Relaxed structures: P42/mnm MoO2(101) on F-43m AlP(110)

4 cells of MoO2(101) on 5 of AlP(110), with [10-1] along [001]; the film is strained by −1.7% and −2.6% in the plane and +1.8% along its normal. The learned potential PET-MAD placed the film on the substrate, for up to three pairs of terminations. DFT then relaxed up to 6 Å on each side of the interface, with the rest of the substrate held and the rest of the film rigid, and the same atoms of each slab alone.

The interface (50 Al, 40 Mo, 80 O and 50 P atoms), relaxed in r2SCAN+rVV10:
220
Lattice="0 5.4636 0 -19.3167 0 0 0 0 44.8" pbc="T T F"
P -15.458 1.223 7.193
P -11.595 1.223 7.193
P -7.732 1.223 7.193
P -3.868 1.223 7.193
P -0.005 1.223 7.193
Al -17.389 2.326 7.801
Al -13.526 2.326 7.801
Al -9.663 2.326 7.801
Al -5.799 2.326 7.801
Al -1.936 2.326 7.801
Al -15.454 0.003 9.215
Al -11.591 0.003 9.215
Al -7.728 0.003 9.215
Al -3.864 0.003 9.215
Al -0.001 0.003 9.215
P -17.387 4.099 9.31
P -13.524 4.099 9.31
P -9.66 4.099 9.31
P -5.797 4.099 9.31
P -1.934 4.099 9.31
P -15.453 1.342 11.208
P -11.59 1.342 11.208
P -7.727 1.342 11.208
P -3.863 1.342 11.208
P 0 1.342 11.208
Al -17.384 2.717 11.247
Al -13.52 2.717 11.247
Al -9.657 2.717 11.247
Al -5.794 2.717 11.247
Al -1.93 2.717 11.247
Al -15.453 0 13.155
Al -11.59 0 13.155
Al -7.727 0 13.155
Al -3.863 0 13.155
Al 0 0 13.155
P -17.385 4.098 13.155
P -13.522 4.098 13.155
P -9.658 4.098 13.155
P -5.795 4.098 13.155
P -1.932 4.098 13.155
P -15.453 1.366 15.087
P -11.59 1.366 15.087
P -7.727 1.366 15.087
P -3.863 1.366 15.087
P 0 1.366 15.087
Al -17.385 2.732 15.087
Al -13.522 2.732 15.087
Al -9.658 2.732 15.087
Al -5.795 2.732 15.087
Al -1.932 2.732 15.087
Al -15.453 0 17.018
Al -11.59 0 17.018
Al -7.727 0 17.018
Al -3.863 0 17.018
Al 0 0 17.018
P -17.385 4.098 17.018
P -13.522 4.098 17.018
P -9.658 4.098 17.018
P -5.795 4.098 17.018
P -1.932 4.098 17.018
P -15.453 1.366 18.95
P -11.59 1.366 18.95
P -7.727 1.366 18.95
P -3.863 1.366 18.95
P 0 1.366 18.95
Al -17.385 2.732 18.95
Al -13.522 2.732 18.95
Al -9.658 2.732 18.95
Al -5.795 2.732 18.95
Al -1.932 2.732 18.95
Al -0.02 0.007 20.84
P -1.935 4.133 20.812
P -5.832 4.155 20.802
Al -3.859 5.446 20.82
Al -11.586 0.006 20.942
Al -7.764 0.018 20.9
P -17.398 4.097 20.901
Al -15.458 5.46 20.919
P -13.518 4.068 20.96
P -9.66 4.057 20.966
P -3.843 1.462 22.613
P -0.173 1.444 22.679
Al -5.741 2.751 22.651
Al -17.504 2.664 22.804
Al -2.039 2.92 22.803
P -7.625 1.333 22.89
P -15.517 1.367 22.89
P -11.544 1.361 22.948
Al -13.54 2.687 22.941
Al -9.552 2.698 22.962
Al -0.263 5.44 24.473
Al -3.997 0.341 24.636
P -5.482 3.994 24.588
P -17.732 4.074 24.645
Al -11.546 5.221 24.706
Al -15.73 5.262 24.655
Al -7.442 5.256 24.696
P -13.661 4.101 24.844
P -2.23 4.241 24.763
P -9.462 4.036 24.932
O -0.14 1.075 25.844
Mo -4.042 2.865 26.322
O -16.072 0.187 26.399
O -11.566 0.18 26.443
O -7.04 0.198 26.402
O -2.368 2.087 26.753
O -7.157 2.753 26.896
O -16.669 2.778 27.008
O -11.867 2.766 26.98
Mo -17.6 4.324 27.166
Mo -5.65 1.315 27.289
Mo -8.184 4.105 27.272
Mo -12.919 4.214 27.279
Mo -0.727 1.613 27.449
Mo -10.625 1.468 27.546
Mo -15.395 1.529 27.601
O -19.25 3.235 27.862
O -14.338 3.099 27.99
O -4.879 3.081 27.979
O -9.108 0.334 28.127
O -18.554 0.415 28.096
O -13.847 0.367 28.102
O -9.579 3.05 28.064
O -4.363 0.415 28.2
O -1.7 1.394 29.135
O -16.814 4.241 29.145
O -11.992 4.253 29.148
O -7.188 4.259 29.094
O -11.46 1.441 29.239
O -6.657 1.508 29.163
O -16.259 1.421 29.262
O -2.309 4.216 29.264
Mo -8.087 0.419 29.927
Mo -3.292 0.354 29.905
Mo -5.753 3.142 29.932
Mo -0.952 3.17 29.907
Mo -17.777 0.376 29.998
Mo -12.95 0.395 29.984
Mo -15.4 3.169 29.951
Mo -10.57 3.17 29.961
O -18.777 1.995 30.497
O -13.957 1.998 30.518
O -9.136 1.979 30.517
O -4.306 1.978 30.494
O -19.207 4.701 30.543
O -14.375 4.726 30.544
O -9.517 4.721 30.544
O -4.697 4.694 30.539
O -16.372 2.675 31.583
O -11.546 2.676 31.591
O -6.731 2.681 31.571
O -1.883 2.673 31.57
O -16.799 5.381 31.636
O -11.963 5.392 31.619
O -7.11 5.417 31.581
O -2.294 5.407 31.606
Mo -17.79 1.524 32.182
Mo -12.961 1.524 32.182
Mo -8.132 1.524 32.182
Mo -3.303 1.524 32.182
Mo -15.376 4.253 32.182
Mo -10.546 4.253 32.182
Mo -5.717 4.253 32.182
Mo -0.888 4.253 32.182
O -19.29 0.453 32.947
O -14.46 0.453 32.947
O -9.631 0.453 32.947
O -4.802 0.453 32.947
O -18.704 3.186 32.948
O -13.875 3.186 32.948
O -9.046 3.186 32.948
O -4.216 3.186 32.948
O -16.872 1.531 33.977
O -12.043 1.531 33.977
O -7.214 1.531 33.977
O -2.385 1.531 33.977
O -16.29 4.261 33.978
O -11.461 4.261 33.978
O -6.632 4.261 33.978
O -1.803 4.261 33.978
Mo -15.441 0.468 34.765
Mo -10.612 0.468 34.765
Mo -5.783 0.468 34.765
Mo -0.953 0.468 34.765
Mo -17.724 3.201 34.763
Mo -12.895 3.201 34.763
Mo -8.066 3.201 34.763
Mo -3.237 3.201 34.763
O -19.187 2.045 35.324
O -14.358 2.045 35.324
O -9.528 2.045 35.324
O -4.699 2.045 35.324
O -18.807 4.777 35.328
O -13.978 4.777 35.328
O -9.149 4.777 35.328
O -4.32 4.777 35.328
O -16.42 0.08 36.503
O -11.591 0.08 36.503
O -6.762 0.08 36.503
O -1.933 0.08 36.503
O -16.747 2.81 36.501
O -11.918 2.81 36.501
O -7.089 2.81 36.501
O -2.259 2.81 36.501
Mo -15.226 1.607 36.965
Mo -10.396 1.607 36.965
Mo -5.567 1.607 36.965
Mo -0.738 1.607 36.965
Mo -17.934 4.337 36.966
Mo -13.105 4.337 36.966
Mo -8.276 4.337 36.966
Mo -3.447 4.337 36.966
O -18.839 0.456 37.739
O -14.01 0.456 37.739
O -9.181 0.456 37.739
O -4.351 0.456 37.739
O -19.153 3.186 37.742
O -14.323 3.186 37.742
O -9.494 3.186 37.742
O -4.665 3.186 37.742

The strained slab of P42/mnm MoO2(101) alone (40 Mo and 80 O atoms), relaxed in r2SCAN+rVV10:
120
Lattice="0 5.4636 0 -19.3167 0 0 0 0 24" pbc="T T F"
O -16.668 0.113 6.589
O -11.838 0.113 6.59
O -7.01 0.113 6.589
O -2.18 0.113 6.589
O -16.871 2.845 6.587
O -12.041 2.845 6.587
O -7.213 2.845 6.587
O -2.383 2.845 6.587
Mo -15.614 1.528 7.13
Mo -10.785 1.528 7.13
Mo -5.956 1.528 7.13
Mo -1.127 1.528 7.13
Mo -17.924 4.259 7.129
Mo -13.095 4.259 7.129
Mo -8.266 4.259 7.129
Mo -3.437 4.259 7.129
O -18.918 0.64 7.845
O -14.089 0.64 7.845
O -9.259 0.64 7.845
O -4.43 0.639 7.845
O -14.621 3.372 7.845
O -9.792 3.373 7.845
O -4.963 3.372 7.845
O -0.134 3.373 7.845
O -16.482 1.662 8.893
O -11.652 1.662 8.893
O -6.823 1.662 8.893
O -1.994 1.662 8.893
O -17.058 4.394 8.893
O -12.229 4.394 8.893
O -7.4 4.394 8.893
O -2.571 4.394 8.893
Mo -17.963 0.599 9.677
Mo -13.134 0.599 9.677
Mo -8.305 0.599 9.677
Mo -3.476 0.599 9.677
Mo -15.576 3.331 9.676
Mo -10.747 3.331 9.676
Mo -5.918 3.331 9.676
Mo -1.089 3.331 9.676
O -18.977 2.182 10.249
O -14.148 2.182 10.249
O -9.318 2.182 10.249
O -4.489 2.182 10.249
O -14.563 4.914 10.249
O -9.734 4.914 10.249
O -4.904 4.914 10.249
O -0.075 4.914 10.249
O -16.975 0.118 11.328
O -12.146 0.118 11.328
O -7.317 0.118 11.328
O -2.488 0.118 11.328
O -16.565 2.85 11.326
O -11.735 2.85 11.326
O -6.906 2.85 11.326
O -2.077 2.85 11.326
Mo -17.977 1.705 11.908
Mo -13.148 1.705 11.908
Mo -8.319 1.705 11.908
Mo -3.49 1.705 11.908
Mo -15.563 4.434 11.908
Mo -10.733 4.434 11.908
Mo -5.904 4.434 11.908
Mo -1.075 4.434 11.908
O -14.647 0.634 12.672
O -9.818 0.634 12.672
O -4.989 0.634 12.672
O -0.16 0.634 12.672
O -18.891 3.367 12.674
O -14.062 3.367 12.674
O -9.233 3.367 12.674
O -4.403 3.367 12.674
O -17.059 1.712 13.703
O -12.23 1.712 13.703
O -7.401 1.712 13.703
O -2.572 1.712 13.703
O -16.477 4.441 13.704
O -11.648 4.441 13.704
O -6.819 4.441 13.704
O -1.99 4.441 13.704
Mo -15.628 0.648 14.491
Mo -10.799 0.648 14.491
Mo -5.97 0.648 14.491
Mo -1.14 0.648 14.491
Mo -17.911 3.382 14.489
Mo -13.082 3.382 14.489
Mo -8.253 3.382 14.489
Mo -3.424 3.382 14.489
O -14.545 2.225 15.05
O -9.715 2.225 15.05
O -4.886 2.225 15.05
O -0.057 2.225 15.05
O -18.994 4.958 15.054
O -14.165 4.958 15.054
O -9.336 4.958 15.054
O -4.507 4.958 15.054
O -16.607 0.261 16.229
O -11.778 0.261 16.229
O -6.949 0.261 16.229
O -2.12 0.261 16.229
O -16.934 2.99 16.227
O -12.105 2.99 16.227
O -7.276 2.99 16.227
O -2.446 2.99 16.227
Mo -15.412 1.787 16.691
Mo -10.583 1.787 16.691
Mo -5.754 1.787 16.691
Mo -0.925 1.787 16.691
Mo -18.121 4.517 16.692
Mo -13.292 4.517 16.692
Mo -8.463 4.517 16.692
Mo -3.634 4.517 16.692
O -19.026 0.637 17.465
O -14.197 0.637 17.465
O -9.367 0.637 17.465
O -4.538 0.637 17.465
O -14.51 3.367 17.468
O -9.681 3.367 17.468
O -4.852 3.367 17.468
O -0.023 3.367 17.468
